Relaxed structures: P6/mmm FeSn(0001) on R-3m Bi(0001)

3 cells of FeSn(0001) on 4 of Bi(0001), with [01-10] along [1-210]; the film is strained by −1.3% and −1.3% in the plane and +1.4% along its normal. The learned potential PET-MAD placed the film on the substrate, for up to three pairs of terminations. DFT then relaxed up to 6 Å on each side of the interface, with the rest of the substrate held and the rest of the film rigid, and the same atoms of each slab alone.

The interface (24 Bi, 27 Fe and 27 Sn atoms), relaxed in r2SCAN+rVV10:
78
Lattice="9.0474 0 0 -4.5237 7.8353 0 0 0 38.4" pbc="T T F"
Bi -0.006 2.616 7.459
Bi 4.518 2.616 7.459
Bi -2.268 6.534 7.459
Bi 2.256 6.534 7.459
Bi 4.516 0.007 9.059
Bi 9.04 0.007 9.059
Bi 2.254 3.924 9.059
Bi 6.778 3.924 9.059
Bi 2.259 1.305 11.606
Bi 6.783 1.305 11.606
Bi -0.003 5.223 11.606
Bi 4.521 5.223 11.606
Bi -0.022 2.622 13.24
Bi 4.497 2.557 13.266
Bi -2.235 6.574 13.263
Bi 2.192 6.567 13.307
Bi 4.505 5.218 15.298
Bi -0.005 7.822 15.461
Bi 6.043 2.593 17.137
Bi -1.486 5.205 17.136
Bi 1.531 5.185 17.141
Bi 3.022 7.813 17.142
Bi 3.021 2.59 17.16
Bi -3.033 7.8 17.161
Sn 0.011 7.807 19.519
Fe 2.275 1.276 19.607
Fe 6.795 1.279 19.6
Sn 0.016 2.581 19.583
Fe 4.536 2.584 19.567
Fe 2.278 3.89 19.611
Fe 6.8 3.889 19.603
Fe 0.01 5.196 19.599
Sn 4.534 5.195 19.575
Fe -2.251 6.5 19.568
Fe 2.272 6.501 19.575
Fe 4.535 7.802 19.612
Sn 3.034 2.581 21.844
Sn 6.043 2.58 21.841
Sn -1.494 5.197 21.841
Sn 1.52 5.194 21.845
Sn -2.999 7.802 21.844
Sn 3.028 7.806 21.846
Fe 2.276 1.275 24.107
Fe 6.8 1.275 24.107
Sn 0.015 2.581 24.107
Fe 4.538 2.581 24.107
Fe 2.276 3.887 24.107
Fe 6.8 3.887 24.107
Fe 0.015 5.193 24.107
Sn 4.538 5.193 24.107
Fe -2.247 6.499 24.107
Fe 2.276 6.499 24.107
Sn 0.015 7.805 24.107
Fe 4.538 7.805 24.107
Sn 3.03 2.581 26.378
Sn 6.046 2.581 26.378
Sn -1.493 5.193 26.378
Sn 1.522 5.193 26.378
Sn -3.001 7.805 26.378
Sn 3.03 7.805 26.378
Fe 2.276 1.275 28.649
Fe 6.8 1.275 28.649
Sn 0.015 2.581 28.649
Fe 4.538 2.581 28.649
Fe 2.276 3.887 28.649
Fe 6.8 3.887 28.649
Fe 0.015 5.193 28.649
Sn 4.538 5.193 28.649
Fe -2.247 6.499 28.649
Fe 2.276 6.499 28.649
Sn 0.015 7.805 28.649
Fe 4.538 7.805 28.649
Sn 3.03 2.581 30.92
Sn 6.046 2.581 30.92
Sn -1.493 5.193 30.92
Sn 1.522 5.193 30.92
Sn -3.001 7.805 30.92
Sn 3.03 7.805 30.92

The strained slab of P6/mmm FeSn(0001) alone (27 Fe and 27 Sn atoms), relaxed in r2SCAN+rVV10:
54
Lattice="9.0474 0 0 -4.5237 7.8353 0 0 0 25.6" pbc="T T F"
Sn 0.013 2.579 6.621
Sn 4.537 5.191 6.621
Sn 0.013 7.803 6.621
Fe 6.785 1.296 7.147
Fe 4.564 2.579 7.147
Fe 2.262 3.908 7.147
Fe 0.04 5.191 7.147
Fe -2.262 6.52 7.147
Fe -4.484 7.802 7.147
Fe 2.265 1.255 7.158
Fe 6.788 3.867 7.158
Fe 2.265 6.478 7.158
Sn 3.028 2.577 9.367
Sn 6.048 2.584 9.402
Sn -1.496 5.189 9.367
Sn 1.524 5.196 9.402
Sn -2.999 7.808 9.402
Sn 3.028 7.801 9.367
Fe 2.276 1.274 11.665
Fe 6.799 1.274 11.665
Sn 0.014 2.58 11.665
Fe 4.537 2.58 11.665
Fe 2.276 3.886 11.665
Fe 6.799 3.886 11.665
Fe 0.014 5.192 11.665
Sn 4.537 5.192 11.665
Fe -2.248 6.498 11.665
Fe 2.276 6.498 11.665
Sn 0.014 7.803 11.665
Fe 4.537 7.803 11.665
Sn 3.03 2.58 13.935
Sn 6.045 2.58 13.935
Sn -1.494 5.192 13.935
Sn 1.522 5.192 13.935
Sn -3.002 7.803 13.935
Sn 3.03 7.803 13.935
Fe 2.276 1.274 16.207
Fe 6.799 1.274 16.207
Sn 0.014 2.58 16.207
Fe 4.537 2.58 16.207
Fe 2.276 3.886 16.207
Fe 6.799 3.886 16.207
Fe 0.014 5.192 16.207
Sn 4.537 5.192 16.207
Fe -2.248 6.498 16.207
Fe 2.276 6.498 16.207
Sn 0.014 7.803 16.207
Fe 4.537 7.803 16.207
Sn 3.03 2.58 18.478
Sn 6.045 2.58 18.478
Sn -1.494 5.192 18.478
Sn 1.522 5.192 18.478
Sn -3.002 7.803 18.478
Sn 3.03 7.803 18.478
